Relaxed crystal structures

BaCrF6 (C2/m), relaxed in r2SCAN+U:
{"group": "C2/m", "cell": {"a": 6.432, "b": 7.429, "c": 4.774, "beta": 102.79}, "sites": [["Ba", "2a", 0, 0, 0], ["Cr", "2d", 0, 0.5, 0.5], ["F", "4i", 0.2289, 0, 0.577], ["F", "8j", 0.0949, 0.3299, 0.7697]]}
